Relaxed surfaces of Ir8BGe7 (Pm)

Miller indices refer to the conventional cell with roughly a = 5.7 Å, b = 3.2 Å, c = 13.3 Å, beta = 88.5°. A slab's termination, or an adsorbate's site, needn't be the most stable one. Unless it was free, the lattice is the bulk crystal's, which may come from another functional.

A (012) slab (6 B, 42 Ge and 48 Ir atoms), relaxed in r2SCAN with the first 32 atoms held:
96
Lattice="11.3548 0 0 0.3797 14.5911 0 0 0 21.9824" pbc="T T F"
B 4.478 9.497 10.035
B 10.155 9.497 10.035
Ge 4.504 2.415 10.139
Ge 10.181 2.415 10.139
Ge 3.898 6.081 10.148
Ge 9.575 6.081 10.148
Ge 4.218 13.242 10.082
Ge 9.896 13.242 10.082
Ir 3.202 11.056 10.795
Ir 8.88 11.056 10.795
Ir 5.59 0.367 10.919
Ir 11.268 0.367 10.919
Ir 2.78 3.978 10.901
Ir 8.457 3.978 10.901
Ir 5.568 7.827 10.999
Ir 11.246 7.827 10.999
Ir 2.765 0.778 11.119
Ir 8.442 0.778 11.119
Ir 5.628 4.533 11.172
Ir 11.305 4.533 11.172
Ir 2.885 8.138 11.151
Ir 8.562 8.138 11.151
Ir 0.324 11.877 11.195
Ir 6.001 11.877 11.195
Ge 1.041 2.405 11.913
Ge 6.718 2.405 11.913
Ge 1.671 6.124 11.948
Ge 7.349 6.124 11.948
Ge 1.141 9.707 11.916
Ge 6.818 9.707 11.916
Ge 2.072 13.317 11.898
Ge 7.749 13.317 11.898
Ge 3.819 0.318 7.31
Ge 9.496 0.318 7.31
Ge 4.506 4.101 7.344
Ge 10.183 4.101 7.344
Ge 3.883 7.731 7.32
Ge 9.56 7.731 7.32
B 4.526 11.161 7.852
B 10.204 11.161 7.852
Ir 5.597 2.031 7.991
Ir 11.275 2.031 7.991
Ir 2.723 5.667 8.033
Ir 8.401 5.667 8.033
Ir 3.207 12.7 8.002
Ir 8.884 12.7 8.002
Ir 2.819 2.452 8.105
Ir 8.496 2.452 8.105
Ir 5.529 6.167 8.228
Ir 11.207 6.167 8.228
Ir 5.602 9.425 8.333
Ir 11.279 9.425 8.333
Ir 5.948 13.5 8.28
Ir 11.625 13.5 8.28
Ir 2.969 9.755 8.356
Ir 8.647 9.755 8.356
Ge 1.625 0.443 8.908
Ge 7.303 0.443 8.908
Ge 1.074 4.038 8.917
Ge 6.752 4.038 8.917
Ge 1.233 11.383 8.928
Ge 6.91 11.383 8.928
Ge 1.653 7.705 8.968
Ge 7.331 7.705 8.968
B 4.398 7.896 12.965
B 10.075 7.896 12.965
Ge 4.236 11.586 13.031
Ge 9.913 11.586 13.031
Ge 4.456 0.694 13.136
Ge 10.133 0.694 13.136
Ge 3.922 4.348 13.126
Ge 9.599 4.348 13.126
Ir 5.593 6.205 13.648
Ir 11.27 6.205 13.648
Ir 3.08 9.404 13.677
Ir 8.757 9.404 13.677
Ir 2.712 2.281 13.898
Ir 8.389 2.281 13.898
Ir 6.02 13.224 13.881
Ir 11.697 13.224 13.881
Ir 2.885 6.511 13.955
Ir 8.563 6.511 13.955
Ir 3.168 13.608 14.045
Ir 8.846 13.608 14.045
Ir 5.608 2.793 14.053
Ir 11.286 2.793 14.053
Ir 5.889 10.119 14.104
Ir 11.566 10.119 14.104
Ge 1.675 4.449 14.637
Ge 7.352 4.449 14.637
Ge 1.023 0.672 14.721
Ge 6.7 0.672 14.721
Ge 1.119 8.028 14.677
Ge 6.797 8.028 14.677
Ge 2.046 11.547 14.669
Ge 7.724 11.547 14.669

A (012) slab (6 B, 42 Ge and 48 Ir atoms), relaxed in r2SCAN with the first 48 atoms held:
96
Lattice="11.3548 0 0 0.3797 14.5911 0 0 0 21.9824" pbc="T T F"
Ge 3.818 0.318 6.06
Ge 9.496 0.318 6.06
Ge 4.505 4.1 6.094
Ge 10.183 4.1 6.094
Ge 3.882 7.731 6.07
Ge 9.56 7.731 6.07
B 4.526 11.16 6.603
B 10.203 11.16 6.603
Ir 5.597 2.03 6.742
Ir 11.274 2.03 6.742
Ir 2.723 5.666 6.783
Ir 8.4 5.666 6.783
Ir 3.207 12.7 6.752
Ir 8.884 12.7 6.752
Ir 2.818 2.451 6.855
Ir 8.496 2.451 6.855
Ir 5.529 6.166 6.978
Ir 11.207 6.166 6.978
Ir 5.948 13.499 7.029
Ir 11.625 13.499 7.029
Ir 5.601 9.424 7.082
Ir 11.278 9.424 7.082
Ir 2.969 9.754 7.106
Ir 8.646 9.754 7.106
Ge 1.625 0.441 7.657
Ge 7.303 0.441 7.657
Ge 1.074 4.037 7.667
Ge 6.751 4.037 7.667
Ge 1.653 7.704 7.718
Ge 7.33 7.704 7.718
Ge 1.233 11.382 7.679
Ge 6.91 11.382 7.679
B 4.478 9.497 8.785
B 10.155 9.497 8.785
Ge 4.218 13.242 8.832
Ge 9.896 13.242 8.832
Ge 4.504 2.415 8.889
Ge 10.181 2.415 8.889
Ge 3.898 6.081 8.898
Ge 9.575 6.081 8.898
Ir 3.202 11.056 9.545
Ir 8.88 11.056 9.545
Ir 5.59 0.367 9.669
Ir 11.268 0.367 9.669
Ir 2.78 3.978 9.651
Ir 8.457 3.978 9.651
Ir 5.568 7.827 9.749
Ir 11.246 7.827 9.749
Ir 2.768 0.674 9.836
Ir 8.445 0.674 9.836
Ir 5.616 4.403 9.854
Ir 11.293 4.403 9.854
Ir 2.898 8.132 9.855
Ir 8.575 8.132 9.855
Ir 0.314 11.771 9.854
Ir 5.992 11.771 9.854
Ge 1.645 6.068 10.521
Ge 7.323 6.068 10.521
Ge 1.123 2.337 10.734
Ge 6.8 2.337 10.734
Ge 1.22 9.715 10.745
Ge 6.897 9.715 10.745
Ge 1.935 13.3 10.747
Ge 7.612 13.3 10.747
B 4.425 7.884 11.715
B 10.103 7.884 11.715
Ge 4.233 11.526 11.789
Ge 9.911 11.526 11.789
Ge 4.46 0.619 11.896
Ge 10.138 0.619 11.896
Ge 3.936 4.265 11.877
Ge 9.613 4.265 11.877
Ir 5.605 6.156 12.285
Ir 11.282 6.156 12.285
Ir 2.88 6.464 12.54
Ir 8.557 6.464 12.54
Ir 3.087 9.346 12.491
Ir 8.764 9.346 12.491
Ir 2.733 2.212 12.709
Ir 8.411 2.212 12.709
Ir 5.987 13.148 12.718
Ir 11.664 13.148 12.718
Ir 5.622 2.728 12.83
Ir 11.3 2.728 12.83
Ir 3.15 13.55 12.826
Ir 8.828 13.55 12.826
Ir 5.862 10.03 12.898
Ir 11.539 10.03 12.898
Ge 1.673 4.424 13.313
Ge 7.35 4.424 13.313
Ge 1.144 7.934 13.402
Ge 6.821 7.934 13.402
Ge 2.039 11.473 13.447
Ge 7.716 11.473 13.447
Ge 1.018 0.605 13.521
Ge 6.696 0.605 13.521

A (012) slab with H2O added as an adsorbate (6 B, 42 Ge, 2 H, 48 Ir and 1 O atoms), relaxed in r2SCAN with the first 48 atoms held:
99
Lattice="11.3548 0 0 0.3797 14.5911 0 0 0 21.9824" pbc="T T F"
Ge 3.818 0.318 6.06
Ge 9.496 0.318 6.06
Ge 4.505 4.1 6.094
Ge 10.183 4.1 6.094
Ge 3.882 7.731 6.07
Ge 9.56 7.731 6.07
B 4.526 11.16 6.603
B 10.203 11.16 6.603
Ir 5.597 2.03 6.742
Ir 11.274 2.03 6.742
Ir 2.723 5.666 6.783
Ir 8.4 5.666 6.783
Ir 3.207 12.7 6.752
Ir 8.884 12.7 6.752
Ir 2.818 2.451 6.855
Ir 8.496 2.451 6.855
Ir 5.529 6.166 6.978
Ir 11.207 6.166 6.978
Ir 5.948 13.499 7.029
Ir 11.625 13.499 7.029
Ir 5.601 9.424 7.082
Ir 11.278 9.424 7.082
Ir 2.969 9.754 7.106
Ir 8.646 9.754 7.106
Ge 1.625 0.441 7.657
Ge 7.303 0.441 7.657
Ge 1.074 4.037 7.667
Ge 6.751 4.037 7.667
Ge 1.653 7.704 7.718
Ge 7.33 7.704 7.718
Ge 1.233 11.382 7.679
Ge 6.91 11.382 7.679
B 4.478 9.497 8.785
B 10.155 9.497 8.785
Ge 4.218 13.242 8.832
Ge 9.896 13.242 8.832
Ge 4.504 2.415 8.889
Ge 10.181 2.415 8.889
Ge 3.898 6.081 8.898
Ge 9.575 6.081 8.898
Ir 3.202 11.056 9.545
Ir 8.88 11.056 9.545
Ir 5.59 0.367 9.669
Ir 11.268 0.367 9.669
Ir 2.78 3.978 9.651
Ir 8.457 3.978 9.651
Ir 5.568 7.827 9.749
Ir 11.246 7.827 9.749
Ir 2.767 0.695 9.823
Ir 8.45 0.712 9.811
Ir 2.872 8.123 9.838
Ir 8.548 8.117 9.844
Ir 0.326 11.878 9.85
Ir 5.614 4.427 9.866
Ir 11.294 4.426 9.868
Ir 6.033 11.928 9.876
Ge 1.625 6.066 10.619
Ge 7.298 6.062 10.613
Ge 1.195 9.793 10.642
Ge 6.869 9.804 10.628
Ge 1.101 2.334 10.724
Ge 6.786 2.335 10.716
Ge 2.055 13.273 10.726
Ge 7.784 13.29 10.798
B 9.873 7.552 11.546
B 4.183 7.565 11.559
Ge 4.406 11.261 11.81
Ge 10.066 11.273 11.837
Ge 4.445 0.541 11.856
Ge 10.087 0.508 11.86
Ge 3.948 4.236 11.892
Ge 9.634 4.214 11.896
Ir 5.379 8.966 12.384
Ir 11.045 8.962 12.382
Ir 5.625 6.099 12.486
Ir 11.301 6.085 12.491
Ir 2.696 9.242 12.474
Ir 8.37 9.257 12.474
Ir 2.731 2.142 12.688
Ir 8.406 2.126 12.704
Ir 2.831 6.339 12.677
Ir 8.514 6.342 12.663
Ir 0.371 13.025 12.704
Ir 5.603 2.629 12.825
Ir 11.275 2.587 12.847
Ir 5.987 13.033 12.774
Ir 3.233 13.404 12.832
Ir 8.867 13.409 12.944
Ge 1.603 4.291 13.34
Ge 7.304 4.3 13.347
Ge 1.998 11.348 13.343
Ge 7.614 11.338 13.315
Ge 1.085 0.483 13.469
Ge 6.693 0.513 13.507
Ge 1.226 7.828 13.868
Ge 6.916 7.823 13.868
H 10.565 13.465 15.089
H 9.419 0.183 15.249
O 9.683 13.815 15.3

A (012) slab with H2O added as an adsorbate (6 B, 42 Ge, 2 H, 48 Ir and 1 O atoms), relaxed in r2SCAN with the first 48 atoms held:
99
Lattice="11.3548 0 0 0.3797 14.5911 0 0 0 21.9824" pbc="T T F"
Ge 3.818 0.318 6.06
Ge 9.496 0.318 6.06
Ge 4.505 4.1 6.094
Ge 10.183 4.1 6.094
Ge 3.882 7.731 6.07
Ge 9.56 7.731 6.07
B 4.526 11.16 6.603
B 10.203 11.16 6.603
Ir 5.597 2.03 6.742
Ir 11.274 2.03 6.742
Ir 2.723 5.666 6.783
Ir 8.4 5.666 6.783
Ir 3.207 12.7 6.752
Ir 8.884 12.7 6.752
Ir 2.818 2.451 6.855
Ir 8.496 2.451 6.855
Ir 5.529 6.166 6.978
Ir 11.207 6.166 6.978
Ir 5.948 13.499 7.029
Ir 11.625 13.499 7.029
Ir 5.601 9.424 7.082
Ir 11.278 9.424 7.082
Ir 2.969 9.754 7.106
Ir 8.646 9.754 7.106
Ge 1.625 0.441 7.657
Ge 7.303 0.441 7.657
Ge 1.074 4.037 7.667
Ge 6.751 4.037 7.667
Ge 1.653 7.704 7.718
Ge 7.33 7.704 7.718
Ge 1.233 11.382 7.679
Ge 6.91 11.382 7.679
B 4.478 9.497 8.785
B 10.155 9.497 8.785
Ge 4.218 13.242 8.832
Ge 9.896 13.242 8.832
Ge 4.504 2.415 8.889
Ge 10.181 2.415 8.889
Ge 3.898 6.081 8.898
Ge 9.575 6.081 8.898
Ir 3.202 11.056 9.545
Ir 8.88 11.056 9.545
Ir 5.59 0.367 9.669
Ir 11.268 0.367 9.669
Ir 2.78 3.978 9.651
Ir 8.457 3.978 9.651
Ir 5.568 7.827 9.749
Ir 11.246 7.827 9.749
Ir 2.768 0.693 9.824
Ir 8.451 0.712 9.81
Ir 2.872 8.123 9.838
Ir 8.549 8.117 9.842
Ir 5.614 4.427 9.866
Ir 11.294 4.427 9.866
Ir 0.323 11.875 9.851
Ir 6.033 11.927 9.876
Ge 1.627 6.065 10.619
Ge 7.299 6.063 10.614
Ge 1.195 9.792 10.646
Ge 6.869 9.802 10.623
Ge 1.103 2.334 10.721
Ge 6.787 2.336 10.72
Ge 2.053 13.273 10.725
Ge 7.78 13.294 10.798
B 9.874 7.546 11.545
B 4.184 7.566 11.56
Ge 4.404 11.263 11.812
Ge 10.067 11.265 11.84
Ge 4.448 0.539 11.86
Ge 10.083 0.504 11.866
Ge 3.953 4.229 11.893
Ge 9.632 4.214 11.893
Ir 5.383 8.965 12.385
Ir 11.044 8.955 12.383
Ir 5.626 6.098 12.487
Ir 11.304 6.081 12.491
Ir 2.698 9.244 12.476
Ir 8.369 9.249 12.472
Ir 2.732 2.139 12.691
Ir 8.404 2.127 12.696
Ir 2.834 6.337 12.676
Ir 8.515 6.339 12.664
Ir 0.367 13.027 12.705
Ir 5.605 2.617 12.832
Ir 11.278 2.591 12.837
Ir 5.985 13.03 12.777
Ir 3.229 13.409 12.83
Ir 8.865 13.385 12.944
Ge 1.609 4.288 13.341
Ge 7.299 4.298 13.346
Ge 7.592 11.321 13.305
Ge 1.998 11.351 13.343
Ge 1.076 0.484 13.469
Ge 6.713 0.504 13.51
Ge 1.229 7.826 13.867
Ge 6.916 7.818 13.873
H 10.601 13.625 15.015
O 9.691 13.629 15.363
H 9.587 12.759 15.765

A (012) slab with NH3 added as an adsorbate (6 B, 42 Ge, 3 H, 48 Ir and 1 N atoms), relaxed in r2SCAN with the first 48 atoms held:
100
Lattice="11.3548 0 0 0.3797 14.5911 0 0 0 21.9824" pbc="T T F"
Ge 3.818 0.318 6.06
Ge 9.496 0.318 6.06
Ge 4.505 4.1 6.094
Ge 10.183 4.1 6.094
Ge 3.882 7.731 6.07
Ge 9.56 7.731 6.07
B 4.526 11.16 6.603
B 10.203 11.16 6.603
Ir 5.597 2.03 6.742
Ir 11.274 2.03 6.742
Ir 2.723 5.666 6.783
Ir 8.4 5.666 6.783
Ir 3.207 12.7 6.752
Ir 8.884 12.7 6.752
Ir 2.818 2.451 6.855
Ir 8.496 2.451 6.855
Ir 5.529 6.166 6.978
Ir 11.207 6.166 6.978
Ir 5.948 13.499 7.029
Ir 11.625 13.499 7.029
Ir 5.601 9.424 7.082
Ir 11.278 9.424 7.082
Ir 2.969 9.754 7.106
Ir 8.646 9.754 7.106
Ge 1.625 0.441 7.657
Ge 7.303 0.441 7.657
Ge 1.074 4.037 7.667
Ge 6.751 4.037 7.667
Ge 1.653 7.704 7.718
Ge 7.33 7.704 7.718
Ge 1.233 11.382 7.679
Ge 6.91 11.382 7.679
B 4.478 9.497 8.785
B 10.155 9.497 8.785
Ge 4.218 13.242 8.832
Ge 9.896 13.242 8.832
Ge 4.504 2.415 8.889
Ge 10.181 2.415 8.889
Ge 3.898 6.081 8.898
Ge 9.575 6.081 8.898
Ir 3.202 11.056 9.545
Ir 8.88 11.056 9.545
Ir 5.59 0.367 9.669
Ir 11.268 0.367 9.669
Ir 2.78 3.978 9.651
Ir 8.457 3.978 9.651
Ir 5.568 7.827 9.749
Ir 11.246 7.827 9.749
Ir 2.766 0.695 9.822
Ir 8.453 0.714 9.81
Ir 2.872 8.125 9.837
Ir 8.547 8.116 9.845
Ir 0.325 11.877 9.843
Ir 5.614 4.426 9.866
Ir 11.296 4.427 9.867
Ir 6.043 11.947 9.883
Ge 1.627 6.067 10.622
Ge 7.298 6.062 10.615
Ge 1.191 9.795 10.644
Ge 6.865 9.81 10.621
Ge 1.097 2.333 10.723
Ge 6.786 2.334 10.711
Ge 2.056 13.27 10.722
Ge 7.818 13.283 10.831
B 9.877 7.541 11.535
B 4.179 7.562 11.558
Ge 4.411 11.262 11.804
Ge 10.067 11.271 11.841
Ge 4.44 0.548 11.851
Ge 10.063 0.496 11.864
Ge 3.941 4.244 11.889
Ge 9.633 4.219 11.892
Ir 5.376 8.965 12.38
Ir 11.036 8.955 12.377
Ir 5.625 6.1 12.489
Ir 11.303 6.079 12.496
Ir 2.694 9.244 12.472
Ir 8.367 9.27 12.471
Ir 2.726 2.149 12.684
Ir 8.403 2.14 12.697
Ir 2.83 6.341 12.683
Ir 8.516 6.35 12.663
Ir 0.38 13.03 12.677
Ir 5.6 2.646 12.817
Ir 11.267 2.584 12.846
Ir 5.973 13.046 12.778
Ir 3.234 13.399 12.83
Ir 8.858 13.402 13.046
Ge 1.597 4.289 13.344
Ge 7.584 11.334 13.314
Ge 7.305 4.309 13.355
Ge 1.996 11.349 13.353
Ge 1.085 0.483 13.456
Ge 6.678 0.533 13.495
Ge 1.22 7.836 13.867
Ge 6.914 7.83 13.867
H 9.605 0.087 15.216
N 9.636 13.726 15.159
H 10.418 13.102 15.327
H 8.943 13.594 15.888

A (012) slab (6 B, 42 Ge and 48 Ir atoms), relaxed in r2SCAN with the first 48 atoms held:
96
Lattice="11.3548 0 0 0.3797 14.5911 0 0 0 21.9824" pbc="T T F"
Ge 3.818 0.318 6.06
Ge 9.496 0.318 6.06
Ge 4.505 4.1 6.094
Ge 10.183 4.1 6.094
Ge 3.882 7.731 6.07
Ge 9.56 7.731 6.07
B 4.526 11.16 6.603
B 10.203 11.16 6.603
Ir 5.597 2.03 6.742
Ir 11.274 2.03 6.742
Ir 2.723 5.666 6.783
Ir 8.4 5.666 6.783
Ir 3.207 12.7 6.752
Ir 8.884 12.7 6.752
Ir 2.818 2.451 6.855
Ir 8.496 2.451 6.855
Ir 5.529 6.166 6.978
Ir 11.207 6.166 6.978
Ir 5.948 13.499 7.029
Ir 11.625 13.499 7.029
Ir 5.601 9.424 7.082
Ir 11.278 9.424 7.082
Ir 2.969 9.754 7.106
Ir 8.646 9.754 7.106
Ge 1.625 0.441 7.657
Ge 7.303 0.441 7.657
Ge 1.074 4.037 7.667
Ge 6.751 4.037 7.667
Ge 1.653 7.704 7.718
Ge 7.33 7.704 7.718
Ge 1.233 11.382 7.679
Ge 6.91 11.382 7.679
B 4.478 9.497 8.785
B 10.155 9.497 8.785
Ge 4.218 13.242 8.832
Ge 9.896 13.242 8.832
Ge 4.504 2.415 8.889
Ge 10.181 2.415 8.889
Ge 3.898 6.081 8.898
Ge 9.575 6.081 8.898
Ir 3.202 11.056 9.545
Ir 8.88 11.056 9.545
Ir 5.59 0.367 9.669
Ir 11.268 0.367 9.669
Ir 2.78 3.978 9.651
Ir 8.457 3.978 9.651
Ir 5.568 7.827 9.749
Ir 11.246 7.827 9.749
Ir 2.77 0.689 9.828
Ir 8.447 0.688 9.828
Ir 2.873 8.118 9.842
Ir 8.55 8.115 9.844
Ir 5.616 4.425 9.866
Ir 11.293 4.425 9.866
Ir 0.33 11.881 9.855
Ir 6.008 11.881 9.856
Ge 1.624 6.063 10.618
Ge 7.3 6.062 10.616
Ge 1.201 9.792 10.645
Ge 6.88 9.79 10.645
Ge 1.114 2.336 10.726
Ge 6.791 2.336 10.726
Ge 2.039 13.284 10.751
Ge 7.714 13.285 10.753
B 4.195 7.561 11.557
B 9.879 7.552 11.553
Ge 4.408 11.26 11.83
Ge 10.09 11.259 11.831
Ge 4.458 0.534 11.868
Ge 10.134 0.534 11.868
Ge 3.966 4.217 11.897
Ge 9.642 4.216 11.896
Ir 5.384 8.96 12.392
Ir 11.059 8.955 12.39
Ir 5.631 6.091 12.489
Ir 11.309 6.083 12.492
Ir 2.704 9.243 12.48
Ir 8.382 9.243 12.482
Ir 2.744 2.13 12.702
Ir 8.42 2.129 12.703
Ir 2.842 6.335 12.668
Ir 8.519 6.336 12.664
Ir 0.365 13.025 12.741
Ir 6.039 13.022 12.747
Ir 5.616 2.598 12.845
Ir 11.294 2.598 12.844
Ir 3.243 13.413 12.841
Ir 8.919 13.41 12.842
Ge 1.631 4.29 13.345
Ge 7.306 4.292 13.343
Ge 2.011 11.353 13.331
Ge 7.687 11.351 13.327
Ge 1.085 0.486 13.5
Ge 6.762 0.484 13.503
Ge 1.242 7.816 13.872
Ge 6.922 7.818 13.873
